Relaxed structures from a DFT study of interstitial O near the interface of amorphous HfO2 on amorphous SiO2

They can include metastable forms and reference structures, such as a clean host or a free molecule. Learned potentials proposed many of the starting structures, and made any amorphous part.

A periodic cell (Hf40O151Si35, charge +1, net moment 1 μB), relaxed in r2SCAN:
226
Lattice="11 0 0 0 11 0 0 0 24.3671" pbc="T T T"
O 7.091 3.721 0.099
Hf 8.118 7.388 0.1
Si 8.029 2.389 0.183
Hf 3.486 10.815 0.278
O 1.25 3.278 0.615
O 7.066 1.286 0.934
Hf 4.455 7.565 0.959
O 9.343 2.789 1.099
Hf 10.551 4.587 1.096
O 1.201 8.748 1.124
O 6.354 8.038 1.213
O 1.777 0.327 1.335
O 9.103 8.728 1.388
O 8.755 5.861 1.498
Hf 7.3 10.108 1.451
Hf 10.921 10.561 1.621
O 4.086 0.96 1.9
O 3.76 9.368 1.877
O 9.014 0.167 2.054
Hf 2.356 2.18 2.096
O 0.649 5.848 2.262
O 4.154 3.421 2.541
O 3.444 6.761 2.508
Hf 5.705 1.997 2.731
O 0.152 1.334 2.934
O 7.409 3.053 2.995
O 5.924 10.871 2.97
Hf 9.215 1.906 3.149
Hf 1.569 7.725 3.135
O 9.821 4.125 3.21
Hf 7.91 5.02 3.201
O 0.109 9.272 3.206
O 7.519 9.129 3.27
Hf 9.302 8.298 3.391
O 1.524 3.436 3.527
Hf 3.805 10.49 3.516
O 5.983 5.524 3.631
Hf 4.005 5.146 3.69
O 2.571 1.024 3.914
Hf 0.375 5.029 4.273
O 8.352 6.671 4.349
O 10.909 7.124 4.349
O 8.174 0.619 4.408
O 2.775 8.801 4.391
O 5.351 1.76 4.647
O 2.183 5.971 4.623
Hf 6.729 10.078 4.862
Hf 1.118 1.871 5.002
O 10.021 2.314 5.167
O 4.737 10.199 5.242
O 3.838 3.907 5.328
O 9.179 9.091 5.331
O 7.655 4.431 5.441
O 6.158 8.162 5.455
O 4.484 6.304 5.574
O 0.284 0.108 5.709
Hf 6.562 6.215 5.735
O 1.276 3.846 5.849
O 10.217 5.301 5.982
Hf 9.204 0.327 6.112
Hf 4.139 8.401 6.117
Hf 9.842 7.321 6.192
Hf 4.46 2.232 6.357
O 2.438 1.632 6.612
Hf 9.103 3.623 6.556
Hf 2.82 5.223 6.601
O 7.301 10.664 6.726
O 8.09 6.791 7.062
O 0.486 8.043 7.099
O 8.415 1.844 7.177
Hf 0.824 10.077 7.303
O 2.778 9.722 7.361
O 4.891 0.588 7.545
O 3.225 7.046 7.484
O 5.945 2.906 7.595
O 0.098 3.155 7.801
O 9.79 10.291 7.789
O 3.451 3.701 7.931
O 5.104 8.771 7.879
O 1.289 5.542 7.981
O 5.876 5.778 8.031
Hf 6.778 0.995 8.235
Hf 1.883 2.25 8.513
O 8.863 4.266 8.463
O 0.828 0.544 8.699
Hf 1.697 7.436 8.785
Hf 7.829 6.051 8.954
Hf 4.062 10.338 8.957
Hf 5.139 4.015 9.248
Hf 10.856 4.668 9.201
O 9.84 6.519 9.216
Hf 4.922 7.372 9.31
O 3.339 1.266 9.506
O 0.46 8.969 9.549
O 6.115 10.46 9.592
O 8.447 1.146 9.656
O 3.209 8.489 9.668
O 6.955 7.615 9.778
Hf 10.065 10.831 9.758
O 3.847 5.771 9.909
O 5.981 2.215 10.06
O 1.39 3.52 10.212
O 6.906 4.639 10.176
O 1.096 6.261 10.455
Hf 7.991 2.922 10.601
O 9.076 9.267 10.654
O 9.873 3.696 10.844
Hf 10.434 7.694 10.873
O 3.996 3.626 11.006
Hf 7.061 9.349 11.002
O 10.83 0.88 11.188
O 5.139 8.32 11.274
O 3.922 10.576 11.267
Hf 4.224 1.656 11.411
Hf 2.618 5.065 11.442
O 8.987 6.629 11.82
Hf 0.295 2.611 11.885
O 7.374 10.898 12.144
Si 4.203 9.289 12.208
O 2.383 1.868 12.324
O 7.874 2.443 12.458
O 0.387 7.879 12.549
O 5.463 1.55 12.921
O 1.069 4.348 12.937
O 7.282 8.185 12.95
O 3.506 5.926 12.964
O 2.956 8.685 13.032
Si 7.034 1.175 13.062
Si 8.409 7.014 13.261
O 5.257 9.719 13.401
Si 1.862 1.416 13.835
O 0.342 1.925 13.767
O 7.706 5.796 14.045
O 1.984 10.845 14
Si 0.081 7.592 14.103
Si 6.202 8.64 14.143
O 9.676 4.147 14.203
Si 4.331 6.033 14.348
O 9.469 7.741 14.255
Si 0.269 4.555 14.398
O 5.39 7.283 14.404
Si 2.324 9.341 14.394
O 7.511 0.872 14.574
O 5.046 4.587 14.557
O 0.469 6.133 14.629
O 2.816 2.155 14.884
O 0.974 8.645 14.928
Si 8.396 4.72 15.055
O 7.098 9.338 15.291
O 3.402 9.294 15.598
O 7.215 3.767 15.66
O 3.459 6.286 15.707
O 0.715 3.877 15.791
Si 7.677 10.816 15.768
Si 5.602 3.893 15.924
O 4.949 2.444 16.267
O 9.079 5.453 16.316
Si 3.4 1.987 16.382
O 9.193 10.867 16.364
O 3.078 0.502 16.909
O 0.296 1.446 16.853
O 6.743 0.251 17
Si 0.901 2.957 17.103
Si 3.328 9.927 17.09
O 5.091 4.84 17.16
Si 4.191 6.205 17.163
O 2.504 2.926 17.355
O 5.27 7.388 17.41
Si 10.029 0.663 17.518
Si 8.887 5.74 17.884
O 4.699 9.848 17.873
O 2.309 9.046 17.989
O 7.548 6.532 18.153
Si 6.146 10.384 18.205
O 9.16 1.821 18.28
O 3.084 6.454 18.32
O 10.131 6.65 18.348
O 0.174 3.504 18.45
O 7.007 9.047 18.529
Si 6.405 7.539 18.557
O 8.727 4.368 18.712
O 10.478 10.639 18.701
Si 2.546 7.823 19.046
Si 9.704 3.147 19.057
O 6.038 0.324 19.488
O 1.157 7.469 19.736
Si 10.586 7.193 19.79
O 5.864 7.141 20.036
O 3.564 8.328 20.22
O 9.868 8.581 20.224
Si 9.942 10.193 20.172
O 8.473 10.794 20.444
Si 7.078 0.559 20.675
O 9.714 2.945 20.682
O 7.259 2.145 20.802
O 10.197 6.014 20.862
Si 4.706 7.566 21.088
O 10.914 10.784 21.339
Si 8.403 2.906 21.642
O 3.978 6.287 21.759
O 6.392 0.009 22.018
O 7.828 4.367 22.023
O 5.422 8.548 22.198
O 1.021 6.738 22.317
Si 10.445 6.181 22.457
O 1.042 1.748 22.726
O 5.227 4.22 22.705
Si 0.426 0.223 22.798
O 2.611 4.096 22.809
Si 3.896 5.137 22.912
O 8.595 2.079 23.047
Si 6.211 9.744 22.965
O 9.477 7.295 23.069
Si 6.709 4.655 23.173
O 1.685 10.123 23.174
O 10.429 4.944 23.522
Si 2.01 2.781 23.553
O 6.786 6.188 23.601
O 1.135 7.168 23.701
O 7.587 9.32 23.72
O 3.363 8.648 23.941
Si 1.748 8.644 23.973
O 10.468 10.96 24.044
O 3.195 1.839 24.147
O 3.98 5.898 24.333
O 5.42 10.333 24.28

A periodic cell (Hf40O151Si35, charge +2), relaxed in r2SCAN:
226
Lattice="11 0 0 0 11 0 0 0 24.3671" pbc="T T T"
O 7.088 3.714 0.108
Hf 8.121 7.384 0.112
Si 8.034 2.387 0.187
Hf 3.503 10.832 0.268
O 1.252 3.28 0.602
O 7.076 1.283 0.948
Hf 4.464 7.581 0.946
O 9.346 2.784 1.106
Hf 10.563 4.579 1.11
O 1.179 8.746 1.08
O 6.365 8.039 1.226
O 1.792 0.324 1.331
O 9.106 8.724 1.393
O 8.762 5.857 1.5
Hf 7.304 10.105 1.456
Hf 10.93 10.565 1.614
O 4.106 0.962 1.888
O 3.746 9.37 1.872
O 9.021 0.159 2.063
Hf 2.377 2.185 2.074
O 0.657 5.857 2.246
O 4.168 3.425 2.537
O 3.466 6.767 2.491
Hf 5.718 1.999 2.73
O 0.149 1.324 2.936
O 7.415 3.061 3.006
O 5.923 10.862 2.974
Hf 9.216 1.906 3.15
Hf 1.582 7.71 3.133
O 9.832 4.128 3.211
Hf 7.927 5.027 3.212
O 0.133 9.263 3.192
O 7.524 9.12 3.279
Hf 9.319 8.303 3.394
O 1.493 3.426 3.466
Hf 3.804 10.496 3.514
O 6.001 5.535 3.64
Hf 4.027 5.16 3.68
O 2.585 1.046 3.907
Hf 0.391 5.025 4.28
O 8.165 0.615 4.408
O 8.37 6.677 4.364
O 10.916 7.122 4.352
O 2.786 8.799 4.389
O 5.357 1.757 4.645
O 2.196 5.988 4.58
Hf 6.728 10.072 4.864
Hf 1.124 1.902 4.994
O 10.015 2.31 5.169
O 4.734 10.203 5.247
O 3.838 3.895 5.306
O 9.189 9.105 5.333
O 7.666 4.436 5.46
O 6.15 8.158 5.461
O 4.483 6.289 5.572
O 0.292 0.126 5.719
Hf 6.56 6.212 5.748
O 1.284 3.87 5.808
O 10.219 5.296 5.992
Hf 9.214 0.334 6.102
Hf 4.126 8.391 6.106
Hf 9.835 7.313 6.189
Hf 4.448 2.234 6.344
O 2.434 1.645 6.61
Hf 9.114 3.618 6.574
Hf 2.794 5.199 6.584
O 7.303 10.653 6.739
O 8.088 6.797 7.071
O 0.478 8.037 7.098
O 8.402 1.84 7.172
Hf 0.824 10.069 7.301
O 2.78 9.731 7.352
O 4.896 0.579 7.543
O 3.193 7.041 7.457
O 5.929 2.89 7.598
O 9.789 10.308 7.79
O 0.063 3.119 7.86
O 3.449 3.699 7.92
O 5.085 8.764 7.883
O 1.282 5.516 7.991
O 5.874 5.776 8.032
Hf 6.786 0.998 8.254
Hf 1.866 2.255 8.511
O 8.846 4.258 8.48
O 0.848 0.526 8.712
Hf 1.684 7.414 8.78
Hf 7.829 6.053 8.963
Hf 4.048 10.319 8.965
Hf 10.846 4.657 9.226
O 9.839 6.513 9.218
Hf 5.129 4.018 9.254
Hf 4.919 7.361 9.32
O 3.361 1.268 9.48
O 0.455 8.96 9.543
O 6.11 10.454 9.592
O 8.449 1.153 9.66
O 3.196 8.476 9.656
O 6.947 7.617 9.779
Hf 10.064 10.832 9.767
O 3.838 5.764 9.905
O 5.983 2.212 10.055
O 1.392 3.512 10.227
O 6.891 4.644 10.184
O 1.09 6.249 10.463
Hf 7.987 2.933 10.607
O 9.072 9.269 10.654
O 9.87 3.696 10.864
Hf 10.43 7.691 10.876
O 3.995 3.621 11.006
Hf 7.059 9.341 11.013
O 10.834 0.877 11.193
O 5.127 8.317 11.269
O 3.907 10.57 11.255
Hf 4.221 1.652 11.412
Hf 2.613 5.058 11.453
O 8.976 6.632 11.813
Hf 0.294 2.608 11.9
O 7.368 10.908 12.131
Si 4.194 9.285 12.208
O 2.384 1.863 12.326
O 7.864 2.451 12.462
O 0.385 7.876 12.549
O 5.456 1.548 12.919
O 1.071 4.34 12.948
O 7.277 8.187 12.948
O 3.504 5.922 12.966
O 2.953 8.68 13.036
Si 7.029 1.18 13.063
Si 8.404 7.012 13.259
O 5.256 9.722 13.389
Si 1.871 1.412 13.842
O 0.346 1.913 13.776
O 7.703 5.792 14.04
O 1.999 10.842 14.003
Si 0.077 7.594 14.105
Si 6.195 8.643 14.144
O 9.678 4.147 14.203
O 9.464 7.74 14.249
Si 0.269 4.557 14.409
Si 4.329 6.032 14.351
O 5.384 7.286 14.399
Si 2.324 9.336 14.402
O 7.503 0.869 14.571
O 5.048 4.589 14.56
O 0.47 6.135 14.629
O 2.82 2.158 14.887
O 0.967 8.649 14.928
Si 8.395 4.719 15.053
O 7.09 9.339 15.291
O 3.4 9.287 15.607
O 7.216 3.766 15.661
O 3.458 6.286 15.71
O 0.713 3.876 15.798
Si 7.667 10.818 15.771
Si 5.605 3.896 15.928
O 4.951 2.449 16.272
O 9.077 5.458 16.311
Si 3.403 1.99 16.388
O 9.183 10.872 16.364
O 3.089 0.503 16.91
O 0.293 1.444 16.857
O 6.726 0.255 16.997
Si 0.9 2.954 17.11
Si 3.326 9.927 17.096
O 5.096 4.844 17.164
Si 4.196 6.21 17.164
O 2.503 2.925 17.36
O 5.286 7.388 17.397
Si 10.023 0.664 17.517
Si 8.891 5.741 17.88
O 4.695 9.834 17.883
O 2.3 9.056 17.998
O 7.559 6.542 18.162
Si 6.14 10.389 18.207
O 9.156 1.821 18.285
O 3.098 6.474 18.327
O 10.139 6.649 18.342
O 0.175 3.502 18.457
O 7.012 9.057 18.526
Si 6.413 7.549 18.553
O 8.729 4.371 18.711
O 10.466 10.632 18.697
Si 9.703 3.148 19.059
Si 2.546 7.836 19.053
O 6.029 0.329 19.49
O 1.16 7.466 19.747
Si 10.586 7.198 19.781
O 5.86 7.154 20.028
O 3.558 8.343 20.233
O 9.866 8.579 20.228
Si 9.93 10.194 20.166
O 8.461 10.792 20.445
Si 7.069 0.561 20.677
O 9.709 2.95 20.686
O 7.251 2.147 20.814
O 10.201 6.012 20.856
Si 4.708 7.574 21.085
O 10.901 10.791 21.332
Si 8.4 2.905 21.646
O 3.974 6.29 21.747
O 6.387 0.007 22.023
O 7.834 4.37 22.038
O 5.431 8.538 22.208
O 1.006 6.749 22.316
Si 10.414 6.146 22.451
O 1.046 1.758 22.71
O 5.227 4.225 22.714
Si 0.423 0.237 22.782
O 2.607 4.109 22.799
Si 3.898 5.143 22.902
Si 6.221 9.738 22.966
O 8.597 2.078 23.053
O 9.489 7.281 23.081
O 1.688 10.136 23.144
Si 6.71 4.653 23.185
Si 2.009 2.79 23.539
O 10.444 4.925 23.519
O 6.784 6.186 23.62
O 1.169 7.168 23.659
O 7.597 9.314 23.722
Si 1.762 8.673 23.947
O 3.371 8.666 23.926
O 10.481 10.974 24.042
O 3.196 1.854 24.144
O 3.965 5.917 24.319
O 5.434 10.319 24.293

A periodic cell (Hf40O151Si35), relaxed in r2SCAN:
226
Lattice="11 0 0 0 11 0 0 0 24.3671" pbc="T T T"
O 7.093 3.798 0.022
Hf 8.046 7.46 0.087
Si 8.009 2.459 0.167
Hf 3.336 10.767 0.191
O 1.337 3.238 0.533
O 0.807 8.757 0.531
O 7.01 1.36 0.9
Hf 4.336 7.607 0.906
O 9.329 2.878 1.067
O 6.209 8.131 1.131
O 1.644 0.305 1.205
Hf 10.798 4.562 1.158
O 9.023 8.886 1.304
Hf 10.806 10.425 1.341
Hf 7.255 10.152 1.422
O 9.408 6.346 1.648
O 7.953 5.994 1.683
O 9.003 0.237 1.918
O 3.992 0.9 1.864
O 3.444 9.293 1.876
Hf 2.247 2.077 2.093
O 0.85 5.822 2.271
O 4.16 3.391 2.524
O 3.505 6.728 2.518
Hf 5.653 1.969 2.689
O 0.183 1.396 2.885
O 0.171 9.112 2.943
O 5.867 10.816 2.919
O 7.393 2.98 3.04
Hf 9.255 1.891 3.081
O 9.838 4.173 3.185
Hf 1.646 7.644 3.216
O 7.536 9.087 3.21
Hf 9.321 8.194 3.265
O 1.515 3.449 3.407
Hf 7.882 4.889 3.506
Hf 3.761 10.459 3.496
Hf 4.002 5.085 3.699
O 5.966 5.445 3.786
O 2.545 0.983 3.926
O 8.193 0.57 4.326
Hf 0.409 4.991 4.336
O 10.929 7.088 4.339
O 8.37 6.675 4.439
O 2.748 8.784 4.473
O 5.31 1.71 4.613
O 2.2 5.987 4.622
Hf 6.736 10.02 4.809
Hf 1.121 1.961 4.991
O 10.011 2.317 5.152
O 9.234 9.091 5.216
O 4.744 10.144 5.193
O 3.866 3.888 5.346
O 6.16 8.129 5.477
O 7.674 4.411 5.566
O 4.448 6.301 5.628
O 0.287 0.141 5.661
O 1.268 3.862 5.827
Hf 6.502 6.205 5.853
Hf 9.202 0.317 6.036
O 10.187 5.305 6.015
Hf 9.78 7.323 6.138
Hf 4.116 8.373 6.131
Hf 4.444 2.194 6.338
O 2.42 1.632 6.613
Hf 2.746 5.16 6.605
Hf 9.201 3.581 6.655
O 7.3 10.633 6.666
O 8.389 1.814 7.131
O 8.078 6.823 7.124
O 0.441 8.026 7.094
Hf 0.816 10.06 7.214
O 2.77 9.708 7.344
O 4.88 0.541 7.52
O 3.148 7.023 7.482
O 5.915 2.867 7.588
O 9.79 10.284 7.732
O 3.417 3.679 7.948
O 5.079 8.735 7.895
O 10.984 3.064 7.999
O 1.244 5.5 8.046
O 5.858 5.764 8.027
Hf 6.771 0.953 8.194
Hf 1.826 2.237 8.499
O 8.802 4.231 8.536
O 0.858 0.468 8.661
Hf 1.645 7.415 8.78
Hf 4.021 10.325 8.939
Hf 7.812 6.04 8.984
Hf 5.112 3.985 9.238
Hf 10.831 4.636 9.279
O 9.798 6.477 9.317
Hf 4.884 7.358 9.337
O 3.314 1.257 9.489
O 8.428 1.116 9.622
O 0.415 8.946 9.569
O 6.096 10.438 9.578
O 3.172 8.474 9.668
Hf 10.075 10.795 9.705
O 6.92 7.586 9.82
O 3.826 5.751 9.917
O 5.96 2.189 10.045
O 6.856 4.625 10.191
O 1.389 3.521 10.268
O 1.089 6.276 10.515
Hf 7.975 2.909 10.552
O 9.051 9.26 10.641
O 9.844 3.686 10.913
Hf 10.421 7.693 10.915
O 3.987 3.615 11.008
Hf 7.046 9.349 10.989
O 10.826 0.884 11.124
O 3.889 10.565 11.25
O 5.116 8.312 11.286
Hf 4.2 1.646 11.38
Hf 2.6 5.051 11.445
Hf 0.277 2.588 11.892
O 9.006 6.64 11.932
O 7.342 10.89 12.149
Si 4.176 9.289 12.197
O 2.37 1.857 12.324
O 7.842 2.438 12.418
O 0.356 7.972 12.594
O 5.425 1.552 12.903
Si 6.995 1.189 13.033
O 1.047 4.339 12.952
O 3.495 5.902 12.986
O 7.275 8.21 12.981
O 2.934 8.677 13.024
Si 8.413 7.068 13.349
O 5.22 9.738 13.391
Si 1.86 1.418 13.835
O 0.33 1.899 13.775
O 1.988 10.848 14.013
Si 0.07 7.64 14.138
Si 6.169 8.672 14.142
O 9.659 4.167 14.249
O 7.724 5.876 14.187
O 9.466 7.821 14.335
Si 0.256 4.576 14.398
Si 4.331 6.041 14.355
O 5.365 7.309 14.399
Si 2.329 9.342 14.39
O 7.448 0.919 14.561
O 5.083 4.616 14.586
O 0.442 6.158 14.615
O 2.815 2.174 14.873
O 1.001 8.648 14.979
Si 8.424 4.761 15.143
O 7.048 9.386 15.296
O 3.438 9.309 15.564
O 7.238 3.81 15.741
O 3.472 6.293 15.726
Si 7.665 10.859 15.736
O 0.728 3.896 15.784
Si 5.62 3.919 15.955
O 9.211 10.914 16.247
O 4.961 2.465 16.263
Si 3.41 2.015 16.366
O 9.164 5.439 16.409
O 0.316 1.45 16.834
O 3.108 0.528 16.89
O 6.821 0.296 17.033
Si 3.373 9.957 17.043
Si 0.906 2.966 17.088
O 5.083 4.842 17.198
Si 4.21 6.222 17.178
O 2.509 2.942 17.348
Si 10.021 0.665 17.444
O 5.321 7.377 17.416
O 4.763 9.856 17.779
Si 8.942 5.726 17.976
O 2.35 9.101 17.952
O 9.167 1.819 18.234
O 7.62 6.567 18.178
Si 6.182 10.401 18.195
O 3.099 6.506 18.323
O 0.169 3.503 18.434
O 10.197 6.561 18.528
O 7.036 9.064 18.53
Si 6.45 7.55 18.565
O 10.391 10.578 18.591
O 8.716 4.347 18.779
Si 2.595 7.9 19.024
Si 9.711 3.118 19.053
O 6.009 0.322 19.485
O 1.221 7.614 19.755
Si 10.683 7.232 19.907
O 5.907 7.152 20.041
Si 9.909 10.21 20.101
O 3.644 8.407 20.161
O 9.878 8.601 20.25
O 8.438 10.787 20.424
Si 7.052 0.57 20.671
O 9.737 2.882 20.668
O 7.263 2.153 20.773
O 10.515 6.153 21.111
Si 4.726 7.599 21.06
O 10.933 10.907 21.148
Si 8.416 2.901 21.618
O 3.949 6.328 21.69
O 6.347 0.054 22.015
O 7.888 4.385 21.957
O 5.39 8.582 22.183
Si 0.46 0.342 22.605
O 1.039 1.875 22.567
O 5.269 4.285 22.599
O 1.096 7.466 22.637
O 2.665 4.113 22.74
Si 10.72 6.547 22.675
Si 3.929 5.17 22.841
O 1.751 10.277 22.915
O 8.576 2.102 23.037
Si 6.133 9.792 22.962
Si 6.752 4.717 23.079
O 9.492 7.435 23.153
O 6.824 6.266 23.43
Si 2.077 2.775 23.451
Si 1.614 8.683 23.531
O 10.836 5.287 23.705
O 7.517 9.379 23.699
O 10.466 0.06 23.817
O 3.213 8.631 23.846
O 3.212 1.744 23.965
O 3.973 5.922 24.266
O 5.301 10.346 24.259

A periodic cell (Hf40O151Si35, charge -1, net moment 1 μB), relaxed in r2SCAN:
226
Lattice="11 0 0 0 11 0 0 0 24.3671" pbc="T T T"
O 7.063 3.776 0.037
Hf 8.038 7.402 0.14
Si 7.959 2.417 0.17
Hf 3.26 10.769 0.162
O 1.234 3.377 0.599
O 6.971 1.324 0.905
Hf 4.294 7.62 0.94
O 1.92 7.377 1.031
O 9.265 2.812 1.097
Hf 10.554 4.535 1.171
O 6.236 8.063 1.181
O 1.725 0.366 1.378
O 9.015 8.778 1.35
Hf 10.827 10.649 1.402
Hf 7.228 10.088 1.455
O 8.702 5.918 1.565
O 4.065 0.937 1.834
O 3.501 9.369 1.806
O 8.931 0.19 1.965
Hf 2.397 2.207 2.015
O 0.599 5.72 2.361
O 4.19 3.41 2.538
Hf 5.673 1.945 2.69
O 3.711 6.742 2.654
O 0.257 9.033 2.693
O 5.851 10.785 2.933
O 0.036 1.237 2.956
O 7.343 3.068 2.978
Hf 9.167 1.889 3.143
Hf 1.684 7.53 3.071
O 9.782 4.071 3.272
Hf 7.935 5.008 3.259
Hf 9.377 8.272 3.32
O 7.557 9.105 3.278
O 1.441 3.373 3.397
Hf 3.72 10.468 3.46
Hf 4.094 5.097 3.743
O 6.048 5.506 3.748
O 2.592 1.058 3.893
Hf 0.397 4.956 4.333
O 8.127 0.599 4.373
O 8.401 6.687 4.384
O 10.947 7.111 4.351
O 2.755 8.757 4.387
O 5.375 1.679 4.633
O 2.221 5.903 4.578
Hf 6.671 10.056 4.825
Hf 1.126 1.926 4.95
O 9.995 2.276 5.186
O 9.336 9.126 5.223
O 4.681 10.158 5.194
O 3.895 3.848 5.362
O 6.138 8.14 5.438
O 7.688 4.423 5.519
O 4.492 6.248 5.624
O 0.299 0.117 5.665
O 1.279 3.815 5.831
Hf 6.56 6.204 5.773
Hf 9.209 0.306 6.048
O 10.21 5.294 6.041
Hf 9.834 7.302 6.133
Hf 4.093 8.344 6.07
Hf 4.456 2.151 6.322
O 2.432 1.591 6.605
Hf 9.14 3.582 6.597
Hf 2.744 5.114 6.585
O 7.31 10.601 6.684
O 8.096 6.823 7.092
O 0.446 8.011 7.123
O 8.384 1.8 7.151
Hf 0.826 10.046 7.216
O 2.776 9.686 7.331
O 3.108 7.01 7.408
O 4.901 0.51 7.527
O 5.919 2.84 7.589
O 9.803 10.287 7.749
O 5.072 8.694 7.865
O 0.004 3.018 8.024
O 3.421 3.656 7.955
O 5.867 5.747 8.039
O 1.259 5.469 8.056
Hf 6.786 0.93 8.204
Hf 1.841 2.212 8.472
O 8.813 4.211 8.51
O 0.891 0.429 8.681
Hf 1.669 7.386 8.777
Hf 7.821 6.012 8.948
Hf 4.027 10.297 8.919
Hf 5.129 3.969 9.215
Hf 10.837 4.598 9.26
O 9.798 6.446 9.331
Hf 4.921 7.343 9.321
O 3.332 1.232 9.489
O 8.443 1.083 9.641
O 0.43 8.915 9.584
O 6.106 10.396 9.579
O 3.196 8.444 9.655
Hf 10.102 10.768 9.719
O 6.949 7.557 9.826
O 3.825 5.748 9.895
O 5.978 2.163 10.044
O 6.88 4.599 10.182
O 1.407 3.509 10.278
O 1.105 6.262 10.523
Hf 7.991 2.884 10.552
O 9.069 9.234 10.65
O 9.855 3.662 10.912
Hf 10.438 7.659 10.918
O 4.013 3.603 10.993
Hf 7.066 9.325 10.988
O 10.842 0.867 11.14
O 5.138 8.293 11.297
O 3.901 10.546 11.255
Hf 4.223 1.63 11.361
Hf 2.617 5.034 11.421
Hf 0.3 2.578 11.886
O 9.038 6.625 11.984
Si 4.199 9.275 12.202
O 7.354 10.862 12.161
O 2.399 1.86 12.327
O 7.855 2.414 12.422
O 0.374 7.986 12.595
O 5.439 1.53 12.902
Si 7.008 1.166 13.038
O 1.045 4.334 12.956
O 3.515 5.879 12.975
O 7.291 8.205 13.005
O 2.96 8.664 13.041
Si 8.44 7.08 13.386
O 5.232 9.73 13.406
Si 1.889 1.422 13.835
O 0.356 1.889 13.776
O 2.037 10.853 14.021
Si 0.09 7.655 14.137
Si 6.18 8.666 14.158
O 9.662 4.166 14.278
O 7.753 5.907 14.257
Si 4.338 6.033 14.348
Si 0.262 4.582 14.397
O 5.369 7.304 14.406
O 9.491 7.856 14.357
Si 2.359 9.343 14.399
O 7.468 0.903 14.572
O 5.104 4.617 14.6
O 0.444 6.166 14.609
O 2.83 2.189 14.882
O 1.025 8.655 14.983
Si 8.45 4.776 15.193
O 7.05 9.381 15.323
O 3.45 9.307 15.592
O 3.458 6.284 15.707
O 7.251 3.841 15.797
O 0.747 3.912 15.786
Si 7.657 10.859 15.77
Si 5.626 3.938 15.982
O 4.961 2.485 16.293
O 9.188 10.916 16.335
Si 3.409 2.027 16.379
O 9.231 5.43 16.451
O 3.094 0.537 16.892
O 0.293 1.482 16.852
O 6.775 0.308 17.039
Si 0.901 2.991 17.099
Si 3.353 9.966 17.066
O 5.068 4.866 17.211
Si 4.182 6.239 17.167
O 2.504 2.949 17.363
O 5.277 7.411 17.396
Si 10.005 0.715 17.5
O 4.729 9.877 17.828
Si 8.949 5.792 17.995
O 2.318 9.109 17.966
O 7.582 6.583 18.071
O 9.138 1.898 18.23
Si 6.159 10.415 18.217
O 3.065 6.517 18.306
O 0.164 3.545 18.44
Si 6.429 7.562 18.528
O 7.021 9.074 18.515
O 10.141 6.704 18.566
O 10.424 10.701 18.698
O 8.738 4.437 18.84
Si 2.587 7.907 19.038
Si 9.704 3.176 19.071
O 5.992 0.321 19.516
O 1.239 7.599 19.814
O 5.915 7.14 20.004
Si 10.677 7.31 19.962
O 3.672 8.418 20.133
Si 9.934 10.321 20.209
O 9.958 8.711 20.343
O 8.418 10.816 20.44
Si 7.035 0.596 20.698
O 7.244 2.183 20.749
O 9.722 2.902 20.678
Si 4.76 7.631 21.043
O 10.446 6.202 21.123
O 10.862 0.061 21.305
Si 8.392 2.915 21.618
O 3.99 6.371 21.695
O 7.872 4.396 21.962
O 6.358 0.102 22.061
O 5.471 8.615 22.12
O 0.999 2.179 22.523
O 5.262 4.28 22.573
Si 0.465 0.628 22.698
Si 10.642 6.448 22.718
O 2.641 4.264 22.789
Si 3.964 5.222 22.848
O 1.129 7.127 22.857
O 8.507 2.099 23.026
Si 6.137 9.813 22.983
O 1.877 10.794 22.958
Si 6.737 4.697 23.09
O 9.52 7.452 23.237
Si 2.002 2.97 23.524
O 6.826 6.235 23.465
O 10.555 5.135 23.67
O 3.233 8.671 23.719
O 7.506 9.383 23.744
O 10.512 0.526 23.977
Si 1.728 8.098 23.981
O 3.1 1.962 24.176
O 4.096 5.936 24.277
O 0.767 9.367 24.295
O 5.256 10.329 24.25
